Relaxed structures from a DFT study of Mo on Al's site in YAl3N4 (Cm)

They can include metastable forms and reference structures, such as a clean host or a free molecule. Learned potentials proposed many of the starting structures, and made any amorphous part.

A periodic cell (Al53MoN72Y18, charge +1, atomic moments summing to 1.7 μB), relaxed in r2SCAN:
144
Lattice="-6.4205 -3.2708 -10.0826 -5.9223 -11.4476 0.0128 -11.8446 6.5415 0.0256" pbc="T T T"
Y -12.33 -11.438 -10.069
Y -12.403 -8.165 -10.065
Y -12.389 -4.912 -10.052
Y -12.343 -1.633 -10.057
Y -18.283 -9.798 -10.048
Y -24.171 -8.175 -10.038
Y -18.195 -6.538 -10.022
N -15.72 -6.485 -8.847
N -12.034 -6.546 -8.759
N -12.186 -13.072 -8.727
N -12.149 -9.792 -8.721
N -18.177 -4.863 -8.729
N -12.164 -3.277 -8.71
N -18.089 -1.624 -8.708
N -12.182 0.019 -8.722
N -18.094 1.632 -8.711
N -15.351 -9.874 -8.636
N -21.367 -8.179 -8.578
N -18.135 -8.194 -8.616
N -9.454 -8.194 -8.604
N -21.377 -4.905 -8.583
N -9.46 -4.891 -8.6
N -15.433 -3.277 -8.59
N -9.51 -1.637 -8.603
N -15.428 -0.003 -8.601
Al -10.332 -6.546 -8.068
Al -10.454 -9.808 -7.977
Mo -16.274 -8.142 -7.977
Al -22.331 -6.537 -7.952
Al -16.466 -4.862 -8.006
Al -10.458 -3.274 -7.972
Al -16.393 -1.63 -7.968
Al -10.482 -0.032 -7.983
Al -16.399 1.624 -7.966
Al -13.594 -9.837 -7.589
Al -19.633 -4.893 -7.606
Al -7.713 -4.898 -7.614
Al -13.654 -3.271 -7.608
Al -19.557 -1.644 -7.59
Al -7.738 -1.634 -7.626
Al -13.678 0.001 -7.611
Al -19.654 -8.175 -7.545
Al -12.918 -6.535 -7.198
N -13.526 -11.455 -6.615
N -13.488 -8.209 -6.587
N -19.513 -6.518 -6.602
N -7.653 -6.544 -6.626
N -13.459 -4.866 -6.572
N -19.465 -3.269 -6.61
N -7.613 -3.263 -6.648
N -13.538 -1.636 -6.633
N -13.593 1.623 -6.604
N -11.2 -6.548 -6.153
N -11.012 -9.843 -6.088
N -17.077 -8.158 -6.054
N -16.98 -4.911 -6.125
N -10.998 -3.232 -6.086
N -16.969 -1.634 -6.096
N -5.127 -1.646 -6.123
N -11.054 0.025 -6.12
N -16.995 1.623 -6.103
Al -11.923 -11.471 -5.577
Al -6.031 -6.551 -5.597
Al -17.912 -6.504 -5.562
Al -17.854 -3.27 -5.591
Al -6.012 -3.275 -5.618
Al -11.932 -1.614 -5.595
Al -11.991 1.62 -5.57
Al -11.92 -8.292 -5.476
Al -11.908 -4.786 -5.48
Y -9.211 -6.561 -5.072
Y -9.078 -9.835 -5.001
Y -15.085 -8.175 -5.047
Y -15.043 -4.916 -5.044
Y -9.068 -3.262 -5.008
Y -15.034 -1.641 -5.008
Y -3.223 -1.642 -5.008
Y -9.122 0.015 -5.034
Y -15.089 1.629 -4.992
N -9.001 -8.161 -3.689
N -14.91 -6.552 -3.691
N -9.006 -4.951 -3.713
N -14.899 -3.295 -3.669
N -8.99 -1.609 -3.684
N -14.927 -0.009 -3.659
N -8.991 1.657 -3.689
N -8.991 -11.46 -3.643
N -6.314 -6.551 -3.567
N -18.169 -3.277 -3.555
N -6.34 -3.276 -3.579
N -12.262 -1.622 -3.578
N -6.316 0.001 -3.563
N -12.255 1.635 -3.551
N -14.931 3.262 -3.639
N -12.23 -8.195 -3.525
N -18.173 -6.537 -3.536
N -12.241 -4.91 -3.54
Al -7.28 -8.177 -2.958
Al -7.291 -4.93 -2.97
Al -13.216 -6.551 -2.927
Al -19.125 -4.909 -2.897
Al -13.199 -3.266 -2.903
Al -7.283 -1.624 -2.948
Al -13.222 0.002 -2.931
Al -7.295 1.625 -2.926
Al -13.218 3.269 -2.918
Al -10.466 -8.191 -2.553
Al -16.389 -6.543 -2.563
Al -10.483 -4.917 -2.589
Al -16.39 -3.281 -2.568
Al -4.572 -3.277 -2.56
Al -10.501 -1.617 -2.609
Al -4.557 -0.004 -2.561
Al -10.477 1.642 -2.578
Al -16.401 -0.014 -2.543
N -10.401 -3.265 -1.675
N -10.344 -9.815 -1.566
N -10.371 -6.546 -1.58
N -16.26 -4.911 -1.577
N -4.462 -4.919 -1.573
N -16.262 -1.658 -1.571
N -4.454 -1.636 -1.567
N -10.362 0.003 -1.598
N -10.349 3.272 -1.588
N -7.838 -8.184 -1.094
N -13.772 -6.548 -1.065
N -7.889 -4.904 -1.116
N -7.869 -1.635 -1.099
N -13.794 -0.001 -1.071
N -1.918 -0.002 -1.072
N -7.851 1.625 -1.067
N -13.786 3.267 -1.053
N -13.733 -3.278 -1.035
Al -8.791 -3.255 -0.678
Al -8.725 -9.816 -0.553
Al -8.732 -6.56 -0.626
Al -2.828 -4.913 -0.576
Al -2.816 -1.631 -0.57
Al -8.752 -0.005 -0.571
Al -8.739 3.264 -0.557
Al -14.649 -4.902 -0.546
Al -14.647 -1.649 -0.538
Y -11.872 0.031 0.004
Y -11.849 3.275 0.024

A periodic cell (Al26MoN36Y9, atomic moments summing to 1 μB), relaxed in r2SCAN:
72
Lattice="0 -9.8123 0 9.1326 0 5.0285 -8.6343 -4.9061 5.0669" pbc="T T T"
N 0.144 -8.217 1.305
N 0.16 -4.921 1.344
N 0.142 -1.626 1.306
Al 1.848 -8.21 2.061
Al 1.87 -4.921 2.074
Al 1.847 -1.631 2.059
Al -1.335 -8.203 2.432
Al -1.34 -4.924 2.426
Al -1.337 -1.642 2.431
Al 4.542 -9.827 2.545
N -1.22 -9.83 3.429
N -1.22 -6.563 3.402
N 4.718 -4.921 3.416
N -1.221 -3.284 3.402
N 4.647 -8.152 3.475
N 4.645 -1.691 3.475
N 1.265 -8.197 3.914
N 1.305 -4.919 3.944
N 1.264 -1.642 3.911
N -4.615 -9.825 3.977
N 7.039 -9.827 4.016
N -4.596 -6.55 4.002
N -4.597 -3.291 4
Al 0.389 -9.827 4.437
Al 0.397 -6.56 4.395
Al 0.396 -3.281 4.395
Al -5.485 -11.461 4.51
Al -5.486 -8.192 4.511
Al 6.261 -8.169 4.491
Al -5.5 -4.921 4.516
Al 6.325 -4.92 4.454
Al 6.261 -1.672 4.491
Y 3.241 -4.924 5.045
Y -8.62 -11.459 5.06
Y -2.693 -9.826 5.053
Y -8.621 -8.194 5.059
Y 3.155 -8.181 5.067
Y -2.645 -6.499 5.095
Y -2.646 -3.339 5.095
Y 3.149 -1.666 5.069
N -2.563 -11.48 6.403
N 3.365 -9.829 6.393
N -2.563 -8.172 6.403
N 3.398 -6.549 6.406
N 3.401 -3.298 6.404
N 0.215 -12.98 6.468
N -5.817 -11.465 6.519
N 0.116 -9.826 6.525
N -5.819 -8.189 6.52
N 6.025 -8.185 6.52
N 0.214 -6.669 6.47
N -5.803 -4.92 6.54
N 6.038 -4.923 6.491
N 6.024 -1.656 6.519
N -2.605 -4.92 6.559
Al -0.859 -11.424 7.146
Al 5.071 -9.826 7.13
Al -0.858 -8.224 7.145
Mo -0.646 -4.915 7.107
Al 5.093 -6.557 7.152
Al 5.095 -3.288 7.152
Al -4.062 -11.465 7.512
Al 1.906 -9.83 7.524
Al -4.062 -8.19 7.511
Al 1.954 -6.584 7.536
Al 1.957 -3.262 7.535
N 2.042 -11.456 8.509
N 2.04 -8.203 8.507
N 2.02 -4.923 8.473
N -1.428 -11.466 9.008
N -1.428 -8.186 9.008
Y 0.416 -4.923 10.011

A periodic cell (Al53MoN72Y18, atomic moments summing to 0.9 μB), relaxed in r2SCAN:
144
Lattice="-6.4205 -3.2708 -10.0826 -5.9223 -11.4476 0.0128 -11.8446 6.5415 0.0256" pbc="T T T"
Y -12.337 -8.174 -10.062
Y -18.205 -9.751 -10.013
Y -18.193 -6.6 -10.002
N -12.189 -13.087 -8.722
N -15.355 -9.931 -8.65
N -12.165 -9.823 -8.736
N -12.161 -6.525 -8.736
N -15.35 -6.42 -8.651
N -18.108 -4.931 -8.695
N -12.19 -3.251 -8.732
N -18.11 -1.654 -8.716
N -12.198 0.027 -8.717
N -18.111 1.626 -8.712
N -21.369 -8.179 -8.565
N -9.513 -8.18 -8.608
N -21.359 -4.908 -8.581
N -9.514 -4.906 -8.608
N -15.439 -3.254 -8.603
N -9.522 -1.648 -8.608
N -15.447 -0.002 -8.607
N -18.148 -8.18 -8.539
Al -10.471 -9.816 -7.992
Mo -16.192 -8.175 -7.989
Al -10.468 -6.54 -7.99
Al -16.403 -4.856 -7.959
Al -10.485 -3.277 -7.988
Al -16.406 -1.629 -7.975
Al -10.495 -0.047 -7.978
Al -16.407 1.631 -7.965
Al -22.328 -6.54 -7.949
Al -13.614 -9.854 -7.606
Al -13.609 -6.495 -7.603
Al -19.607 -4.907 -7.593
Al -7.748 -4.911 -7.63
Al -13.667 -3.258 -7.616
Al -19.592 -1.641 -7.606
Al -7.748 -1.646 -7.627
Al -13.694 0.003 -7.608
Al -19.648 -8.177 -7.497
N -13.566 -8.175 -6.684
N -13.545 -11.466 -6.617
N -19.537 -6.501 -6.566
N -7.636 -6.549 -6.645
N -13.538 -4.883 -6.615
N -19.468 -3.267 -6.616
N -7.635 -3.277 -6.645
N -13.552 -1.635 -6.63
N -13.624 1.598 -6.578
N -11.069 -9.814 -6.125
N -11.07 -6.541 -6.124
N -16.972 -4.908 -6.092
N -11.046 -3.266 -6.118
N -16.966 -1.636 -6.103
N -5.144 -1.64 -6.128
N -11.071 0.005 -6.115
N -16.998 1.629 -6.106
N -17.136 -8.176 -6.019
Al -11.943 -11.455 -5.592
Al -11.955 -8.178 -5.606
Al -11.933 -4.893 -5.589
Al -17.858 -3.269 -5.584
Al -6.027 -3.275 -5.623
Al -11.944 -1.637 -5.598
Al -17.868 -0.01 -5.592
Al -12.005 1.619 -5.562
Al -17.919 -6.52 -5.549
Y -15.122 -8.169 -5.085
Y -9.133 -9.82 -5.042
Y -9.137 -6.548 -5.037
Y -15.039 -4.905 -5.001
Y -9.123 -3.267 -5.029
Y -15.038 -1.646 -5.006
Y -3.249 -1.633 -4.995
Y -9.139 0.013 -5.037
Y -15.105 1.623 -4.969
N -8.983 -11.428 -3.661
N -8.977 -8.186 -3.696
N -14.894 -6.565 -3.681
N -8.972 -4.912 -3.689
N -8.979 -1.623 -3.693
N -8.989 1.664 -3.713
N -12.224 -8.181 -3.574
N -6.302 -6.551 -3.572
N -12.229 -4.909 -3.564
N -14.884 -3.276 -3.648
N -6.306 -3.27 -3.577
N -12.234 -1.633 -3.561
N -14.903 -0.022 -3.646
N -6.309 0.007 -3.578
N -14.901 3.266 -3.642
N -18.164 -6.528 -3.511
N -18.144 -3.277 -3.543
N -12.245 1.625 -3.526
Al -7.27 -8.19 -2.959
Al -7.262 -4.912 -2.957
Al -7.271 -1.623 -2.961
Al -7.287 1.652 -2.965
Al -13.189 -6.555 -2.93
Al -19.122 -4.902 -2.902
Al -13.177 -3.272 -2.907
Al -13.198 -0.004 -2.913
Al -13.197 3.269 -2.914
Al -10.467 -8.183 -2.588
Al -16.376 -6.543 -2.562
Al -10.468 -4.908 -2.591
Al -16.373 -3.279 -2.551
Al -4.542 -3.272 -2.567
Al -10.47 -1.626 -2.587
Al -4.547 0.012 -2.575
Al -10.459 1.647 -2.58
Al -16.382 -0.02 -2.54
N -10.343 -9.806 -1.58
N -10.345 -6.549 -1.613
N -16.231 -4.912 -1.567
N -4.422 -4.915 -1.59
N -10.346 -3.263 -1.616
N -16.245 -1.654 -1.558
N -4.418 -1.63 -1.595
N -10.339 0.007 -1.597
N -10.328 3.278 -1.586
N -7.833 -8.189 -1.102
N -7.834 -4.906 -1.093
N -7.835 -1.622 -1.106
N -1.913 0.002 -1.072
N -7.844 1.64 -1.094
N -13.718 -6.542 -1.046
N -13.71 -3.277 -1.028
N -13.761 -0.006 -1.045
N -13.764 3.269 -1.045
Al -8.728 -9.814 -0.56
Al -8.721 -6.555 -0.623
Al -8.72 -3.256 -0.626
Al -2.803 -1.635 -0.563
Al -8.727 0.008 -0.579
Al -8.715 3.281 -0.561
Al -14.621 -4.909 -0.531
Al -14.63 -1.65 -0.527
Al -14.647 1.63 -0.537
Y -5.915 -8.189 0.005
Y -17.74 -4.912 0.037
Y -5.922 -1.618 0.005
Y -11.828 -0.027 0.023
Y -5.926 1.663 0.005
Y -11.826 3.259 0.025

A periodic cell (Al26MoN36Y9, charge +2, atomic moments summing to 0.9 μB), relaxed in r2SCAN:
72
Lattice="0 -9.8123 0 9.1326 0 5.0285 -8.6343 -4.9061 5.0669" pbc="T T T"
Y -0.011 -6.538 0.013
Y -0.006 -3.281 0.013
Y 0 -9.812 0.072
N 0.145 -8.164 1.37
N 0.13 -4.911 1.365
N 0.142 -1.651 1.367
Al 1.857 -8.17 2.088
Al 1.849 -4.911 2.077
Al 1.854 -1.651 2.087
Al -1.371 -4.913 2.442
Al 4.545 -9.805 2.513
Al -1.358 -8.187 2.457
Al -1.36 -1.635 2.455
N -1.227 -9.818 3.434
N 4.701 -8.173 3.443
N 4.701 -4.91 3.429
N -1.266 -3.275 3.444
N 4.695 -1.639 3.424
N -1.258 -6.55 3.451
N -4.641 -9.82 3.97
N 1.278 -8.183 3.956
N -4.646 -6.543 3.984
N 1.263 -4.914 3.951
N -4.667 -3.288 3.973
N 1.272 -1.64 3.953
N 7.178 -0.025 3.986
Al 0.395 -6.56 4.363
Al 0.389 -3.269 4.351
Al -5.521 -11.439 4.508
Al 0.381 -9.818 4.461
Al -5.52 -8.197 4.507
Al 6.286 -8.14 4.5
Al -5.538 -4.923 4.504
Al 6.299 -4.913 4.478
Al 6.275 -1.693 4.49
Y -2.719 -9.81 5.039
Y 3.2 -4.919 5.039
Y 3.193 -1.653 5.049
Y 3.196 -8.184 5.06
Y -2.724 -6.529 5.078
Y -2.74 -3.284 5.062
N -2.588 -11.463 6.383
N 3.34 -9.828 6.388
N -2.581 -8.165 6.391
N 3.366 -6.547 6.394
N 3.369 -3.289 6.386
N -5.824 -11.449 6.529
N 0.086 -9.817 6.526
N -5.826 -8.187 6.53
N 6.017 -8.186 6.498
N -5.798 -4.91 6.529
N -2.477 -4.894 6.523
N 6.017 -4.916 6.504
N 0.068 -3.233 6.502
N 6.015 -1.644 6.493
N 0.116 -6.586 6.555
Al 5.044 -9.823 7.129
Al 5.068 -6.545 7.136
Al 5.071 -3.285 7.129
Al -0.916 -11.383 7.167
Al -0.905 -8.239 7.17
Mo -0.691 -4.886 7.184
Al -4.068 -11.443 7.512
Al 1.873 -9.822 7.508
Al -4.069 -8.189 7.508
Al 1.966 -6.581 7.559
Al 2.014 -3.26 7.589
N 1.998 -11.447 8.505
N 2.002 -8.2 8.505
N 1.946 -4.921 8.488
N -1.443 -11.45 9.019
N -1.444 -8.192 9.021

A periodic cell (Al26MoN36Y9, charge +3), relaxed in HSE06:
72
Lattice="0 -9.8123 0 9.1326 0 5.0285 -8.6343 -4.9061 5.0669" pbc="T T T"
Y 0.039 -0.032 0.033
N 0.17 -8.196 1.323
N 0.159 -4.961 1.322
N 0.17 -1.673 1.338
Al 1.858 -8.19 2.093
Al 1.853 -4.931 2.076
Al 1.852 -1.701 2.106
Al -1.324 -8.218 2.419
Al -1.333 -4.963 2.406
Al -1.319 -1.64 2.43
Al 4.496 -0.056 2.526
N -1.197 -9.833 3.413
N 4.72 -8.228 3.427
N -1.235 -6.591 3.414
N -1.32 -3.303 3.38
N 4.69 -4.941 3.459
N 4.702 -1.667 3.467
N 1.246 -4.922 3.93
N -4.578 -9.808 3.979
N 1.3 -8.203 3.958
N -4.608 -6.588 3.98
N -4.73 -3.306 3.96
N 1.252 -1.691 3.962
Al 0.405 -6.573 4.321
Al 0.324 -3.308 4.315
Al 0.398 -9.843 4.449
Al -5.496 -8.222 4.517
Al 6.288 -8.125 4.484
Al 6.306 -4.943 4.463
Al 6.288 -1.738 4.492
Al -5.469 -11.355 4.624
Al -5.477 -5.031 4.626
Y -2.663 -9.829 5.033
Y -2.686 -6.612 5.032
Y 3.169 -4.914 5.047
Y -8.616 -8.217 5.072
Y 3.222 -8.199 5.056
Y -2.745 -3.321 5.05
Y 3.171 -1.682 5.074
N -0.263 -3.367 6.323
N -2.64 -11.483 6.352
N 3.369 -9.844 6.382
N -2.57 -8.204 6.406
N 3.398 -6.549 6.379
N 3.534 -3.307 6.37
N 0.091 -9.858 6.531
N -5.811 -8.212 6.536
N 6.042 -8.205 6.462
N 0.02 -6.507 6.51
N -2.565 -4.989 6.474
N 6.084 -4.963 6.475
N 6.088 -1.632 6.463
N -5.807 -11.465 6.569
N -5.801 -4.956 6.57
Al -0.962 -11.419 7.129
Al 5.077 -9.835 7.117
Al 5.105 -6.56 7.112
Mo -0.853 -4.917 7.116
Al 5.247 -3.309 7.055
Al -0.899 -8.272 7.18
Al -4.069 -11.465 7.526
Al 1.915 -9.849 7.515
Al -4.057 -8.223 7.521
Al 2.082 -6.567 7.62
Al 2.684 -3.283 7.941
N 2.024 -8.21 8.499
N 2.112 -11.442 8.551
N 2.076 -4.944 8.568
N -1.394 -4.902 8.928
N -1.434 -11.47 8.978
N -1.424 -8.213 9.021
Y 0.517 -11.485 10.051

A periodic cell (Al26MoN36Y9, charge +2, net moment 1 μB), relaxed in HSE06:
72
Lattice="0 -9.8123 0 9.1326 0 5.0285 -8.6343 -4.9061 5.0669" pbc="T T T"
N 0.162 -8.196 1.318
N 0.158 -4.961 1.318
N 0.168 -1.658 1.327
Al 1.854 -8.197 2.089
Al 1.85 -4.932 2.079
Al 1.854 -1.687 2.096
Al -1.323 -8.214 2.429
Al -1.327 -4.971 2.411
Al -1.322 -1.642 2.422
Al 4.534 -0.033 2.522
N -1.2 -9.838 3.417
N 4.698 -8.202 3.45
N -1.219 -6.591 3.431
N -1.318 -3.306 3.362
N 4.689 -4.932 3.461
N 4.674 -1.67 3.463
N 1.254 -4.924 3.936
N 1.254 -1.691 3.95
N -4.584 -9.815 3.983
N 1.301 -8.213 3.953
N -4.588 -6.593 3.995
N -4.732 -3.315 3.961
Al 0.319 -3.306 4.321
Al 0.398 -9.849 4.446
Al 0.415 -6.583 4.369
Al -5.498 -8.216 4.508
Al 6.292 -8.162 4.477
Al 6.313 -4.943 4.457
Al 6.286 -1.702 4.465
Al -5.468 -11.366 4.624
Al -5.483 -5.045 4.622
Y -2.669 -9.8 5.037
Y -8.619 -8.213 5.072
Y 3.214 -8.205 5.069
Y -2.669 -6.585 5.063
Y -8.624 -4.93 5.071
Y 3.176 -4.929 5.055
Y -2.737 -3.306 5.054
Y 3.166 -1.693 5.073
N -0.272 -3.313 6.271
N -2.657 -11.457 6.351
N 3.369 -9.858 6.386
N -2.559 -8.189 6.42
N 3.392 -6.559 6.394
N 3.534 -3.315 6.37
N 0.097 -9.861 6.524
N -5.813 -8.212 6.53
N 6.041 -8.211 6.48
N 0.131 -6.569 6.531
N 6.084 -4.973 6.479
N -2.581 -4.946 6.476
N 6.082 -1.636 6.469
N -5.811 -11.466 6.569
N -5.799 -4.951 6.57
Al -0.965 -11.42 7.111
Al 5.078 -9.844 7.122
Al 5.098 -6.573 7.125
Mo -0.777 -4.888 7.103
Al 5.249 -3.31 7.055
Al -0.871 -8.251 7.175
Al -4.071 -11.46 7.535
Al 1.913 -9.858 7.519
Al -4.056 -8.214 7.524
Al 1.988 -6.584 7.561
Al 2.685 -3.297 7.942
N 2.022 -8.219 8.498
N 2.11 -11.455 8.552
N 2.065 -4.958 8.552
N -1.435 -11.481 8.971
N -1.423 -8.209 9.024
N -1.446 -4.934 8.966
Y 0.511 -11.484 10.046

A periodic cell (Al26MoN36Y9, charge +1, net moment 2 μB), relaxed in HSE06:
72
Lattice="0 -9.8123 0 9.1326 0 5.0285 -8.6343 -4.9061 5.0669" pbc="T T T"
Y -0.016 -9.815 0.028
N 0.149 -8.171 1.342
N 0.143 -4.908 1.345
N 0.148 -1.646 1.342
Al 1.862 -8.174 2.074
Al 1.856 -4.907 2.073
Al 1.862 -1.64 2.073
Al -1.339 -8.179 2.45
Al -1.344 -4.91 2.445
Al -1.339 -1.639 2.45
N -1.218 -9.816 3.43
N 4.695 -8.168 3.434
N -1.239 -6.546 3.448
N 4.711 -4.908 3.425
N -1.24 -3.274 3.448
N 4.693 -1.647 3.435
N 1.293 -8.182 3.936
N 1.286 -4.906 3.948
N 1.291 -1.63 3.935
N -4.621 -9.812 3.969
N 7.151 -9.813 3.994
N -4.642 -6.532 3.972
N -4.643 -3.28 3.971
Al 0.397 -9.812 4.443
Al 0.405 -6.557 4.396
Al 0.404 -3.256 4.395
Al -5.512 -11.439 4.493
Al -5.513 -8.185 4.494
Al 6.289 -8.145 4.484
Al -5.541 -4.907 4.475
Al 6.319 -4.907 4.458
Al 6.289 -1.667 4.484
Y -2.699 -9.812 5.044
Y 3.204 -8.178 5.042
Y 3.217 -4.91 5.036
Y 3.201 -1.639 5.043
Y -8.627 -11.445 5.067
Y -8.627 -8.183 5.066
Y -2.718 -6.524 5.068
Y -2.72 -3.287 5.067
N -2.563 -11.458 6.382
N 3.357 -9.815 6.377
N -2.564 -8.166 6.382
N 3.378 -6.542 6.376
N 3.379 -3.275 6.375
N -5.813 -11.446 6.521
N 0.107 -9.811 6.51
N -5.813 -8.18 6.521
N 6.026 -8.173 6.501
N 0.165 -6.612 6.487
N -5.802 -4.907 6.512
N -2.501 -4.905 6.486
N 6.033 -4.907 6.497
N 0.167 -3.199 6.485
N 6.027 -1.641 6.501
Al -0.869 -11.403 7.141
Al 5.061 -9.814 7.125
Al -0.87 -8.219 7.142
Al 5.075 -6.539 7.126
Al 5.075 -3.276 7.126
Mo -0.666 -4.904 7.188
Al -4.047 -11.444 7.503
Al 1.892 -9.815 7.502
Al -4.047 -8.184 7.503
Al 1.946 -6.579 7.517
Al 1.947 -3.237 7.517
Al -4.056 -4.908 7.552
N 2.011 -11.439 8.498
N 2.011 -8.191 8.497
N 1.933 -4.908 8.453
N -1.422 -11.447 9.007
N -1.423 -8.177 9.007

A periodic cell (Al26MoN36Y9, net moment 1 μB), relaxed in HSE06:
72
Lattice="0 -9.8123 0 9.1326 0 5.0285 -8.6343 -4.9061 5.0669" pbc="T T T"
N 0.142 -8.242 1.253
N 0.171 -4.977 1.293
N 0.154 -1.607 1.261
Al 1.825 -8.226 2.063
Al 1.852 -4.938 2.076
Al 1.831 -1.651 2.068
Al -1.318 -8.226 2.408
Al -1.314 -4.986 2.392
Al -1.318 -1.635 2.389
Al 4.511 -9.827 2.584
N -1.304 -3.312 3.294
N -1.212 -9.848 3.417
N -1.201 -6.602 3.398
N 4.617 -8.144 3.507
N 4.68 -4.916 3.46
N 4.601 -1.695 3.514
N 7.022 -9.848 3.942
N 1.273 -8.223 3.916
N 1.278 -4.925 3.93
N 1.231 -1.683 3.904
N -4.576 -9.819 3.993
N -4.521 -6.605 4.037
N -4.694 -3.312 3.979
Al 0.304 -3.307 4.319
Al 0.387 -9.854 4.425
Al 0.406 -6.583 4.405
Al 6.316 -4.946 4.442
Al -5.47 -8.206 4.522
Al 6.251 -8.196 4.472
Al 6.249 -1.675 4.472
Al -5.44 -11.38 4.633
Al -5.43 -5.054 4.67
Y -2.665 -9.749 5.054
Y -8.613 -8.207 5.071
Y 3.149 -8.209 5.099
Y -2.579 -6.492 5.128
Y 3.194 -4.949 5.074
Y -2.661 -3.294 5.074
Y 3.101 -1.723 5.101
N -0.227 -3.221 6.192
N -2.678 -11.413 6.359
N 3.375 -9.878 6.392
N 3.423 -6.572 6.422
N 3.557 -3.338 6.388
N 0.111 -9.861 6.529
N -5.824 -8.207 6.523
N 6.038 -8.219 6.509
N -2.55 -8.145 6.451
N 0.246 -6.656 6.494
N 6.093 -4.986 6.471
N -2.716 -4.868 6.523
N 6.069 -1.646 6.494
N -5.823 -11.471 6.563
N -5.811 -4.946 6.601
Mo -0.743 -4.879 7.008
Al -0.95 -11.45 7.085
Al 5.086 -9.852 7.126
Al 5.273 -3.318 7.081
Al -0.833 -8.226 7.17
Al 5.124 -6.592 7.159
Al -4.089 -11.455 7.544
Al 1.93 -9.869 7.539
Al -4.068 -8.19 7.536
Al 1.978 -6.597 7.554
Al 2.713 -3.331 7.966
N 2.05 -8.234 8.516
N 2.139 -11.473 8.559
N 2.157 -4.996 8.581
N -1.448 -11.493 8.962
N -1.419 -8.203 9.031
Y 0.411 -4.929 9.93
Y 0.505 -11.501 10.02

A periodic cell (Al26MoN36Y9, charge -1, net moment 2 μB), relaxed in HSE06:
72
Lattice="0 -9.8123 0 9.1326 0 5.0285 -8.6343 -4.9061 5.0669" pbc="T T T"
N 0.133 -8.214 1.277
N 0.17 -4.907 1.32
N 0.131 -1.602 1.277
Al 1.827 -8.197 2.057
Al 1.877 -4.906 2.065
Al 1.826 -1.616 2.057
Al -1.335 -8.189 2.421
Al -1.323 -4.91 2.421
Al -1.335 -1.629 2.422
Al 4.507 -9.815 2.565
N -1.235 -9.815 3.428
N -1.21 -6.557 3.373
N 4.726 -4.908 3.4
N -1.214 -3.263 3.376
N 4.621 -8.13 3.496
N 4.618 -1.687 3.498
N 1.253 -8.179 3.901
N 1.35 -4.904 3.925
N 1.25 -1.63 3.899
N -4.612 -9.812 3.983
N -4.583 -6.529 4.007
N -4.585 -3.283 4.006
N 7.014 -9.813 4.079
Al 0.383 -9.811 4.415
Al 0.382 -6.506 4.435
Al 6.33 -4.906 4.443
Al 0.38 -3.307 4.437
Al -5.48 -11.456 4.508
Al -5.48 -8.168 4.508
Al 6.252 -8.172 4.505
Al -5.494 -4.907 4.523
Al 6.25 -1.639 4.506
Y 3.263 -4.909 5.041
Y 3.117 -11.474 5.075
Y -2.693 -9.813 5.06
Y 3.123 -8.158 5.074
Y -2.618 -6.462 5.082
Y -2.62 -3.352 5.082
N -2.553 -11.481 6.386
N 3.359 -9.816 6.382
N -2.556 -8.145 6.386
N 3.402 -6.53 6.4
N 3.404 -3.288 6.4
N 0.245 -12.923 6.453
N -5.813 -11.456 6.511
N 0.117 -9.811 6.525
N -5.814 -8.169 6.51
N 6.01 -8.166 6.54
N 0.241 -6.698 6.453
N 6.041 -4.908 6.485
N 6.013 -1.647 6.539
N -5.824 -4.906 6.551
N -2.674 -4.908 6.573
Mo -0.714 -4.903 6.938
Al -0.843 -11.42 7.139
Al 5.067 -9.813 7.13
Al -0.845 -8.202 7.139
Al 5.095 -6.542 7.155
Al 5.096 -3.272 7.155
Al -4.049 -11.462 7.505
Al 1.909 -9.815 7.526
Al -4.051 -8.167 7.505
Al 1.944 -6.564 7.52
Al 1.947 -3.254 7.521
N 2.045 -11.445 8.509
N 2.044 -8.185 8.508
N 2.028 -4.91 8.476
N -1.427 -11.456 9.012
N -1.428 -8.167 9.011
Y 0.395 -4.908 9.973
Y 0.512 -11.451 10.081
Y 0.511 -8.176 10.081

A periodic cell (Al26MoN36Y9, charge -2, net moment 1 μB), relaxed in HSE06:
72
Lattice="0 -9.8123 0 9.1326 0 5.0285 -8.6343 -4.9061 5.0669" pbc="T T T"
N 0.121 -8.209 1.269
N 0.167 -4.908 1.306
N 0.118 -1.603 1.27
Al 1.82 -8.204 2.04
Al 1.819 -1.607 2.039
Al 1.871 -4.906 2.059
Al -1.335 -8.181 2.428
Al -1.319 -4.91 2.422
Al -1.336 -1.637 2.427
Al 4.475 -9.816 2.585
N -1.24 -9.815 3.433
N -1.204 -6.546 3.382
N 4.699 -4.909 3.422
N -1.207 -3.274 3.382
N 4.581 -8.117 3.526
N 4.577 -1.702 3.529
N 1.254 -8.195 3.869
N 1.349 -4.904 3.916
N 1.253 -1.614 3.867
N -4.613 -9.811 3.99
N -4.541 -6.528 4.042
N -4.539 -3.285 4.043
N 6.935 -9.813 4.124
Al 0.383 -9.811 4.406
Al 0.403 -6.531 4.414
Al 6.315 -4.906 4.449
Al 0.402 -3.279 4.413
Al -5.469 -11.469 4.513
Al -5.471 -8.156 4.512
Al 6.221 -8.16 4.52
Al -5.481 -4.906 4.524
Al 6.219 -1.652 4.521
Y 3.081 -11.482 5.108
Y -2.696 -9.816 5.072
Y 3.086 -8.147 5.105
Y 3.249 -4.908 5.074
Y -2.555 -6.446 5.16
Y -2.548 -3.371 5.165
N 0.283 -12.878 6.359
N -2.56 -11.463 6.418
N 3.365 -9.814 6.39
N -2.562 -8.165 6.416
N 0.281 -6.742 6.363
N 3.411 -6.526 6.433
N 3.412 -3.292 6.434
N -5.816 -11.455 6.512
N 0.126 -9.811 6.53
N -5.818 -8.169 6.51
N -5.84 -4.906 6.542
N 6.046 -4.908 6.496
N 6.01 -8.159 6.563
N -2.71 -4.913 6.62
N 6.012 -1.654 6.561
Al -0.824 -11.44 7.129
Al 5.071 -9.813 7.137
Al -0.825 -8.182 7.129
Al 5.102 -6.537 7.188
Mo -0.695 -4.901 7.152
Al 5.103 -3.277 7.19
Al -4.065 -11.461 7.523
Al 1.915 -9.816 7.536
Al -4.066 -8.169 7.523
Al 1.891 -6.556 7.504
Al 1.891 -3.263 7.504
N 2.052 -11.449 8.511
N 2.049 -8.181 8.51
N 2.037 -4.91 8.472
N -1.444 -11.453 9.016
N -1.445 -8.17 9.016
Y 0.359 -4.906 9.944
Y 0.501 -11.462 10.064
Y 0.501 -8.165 10.066
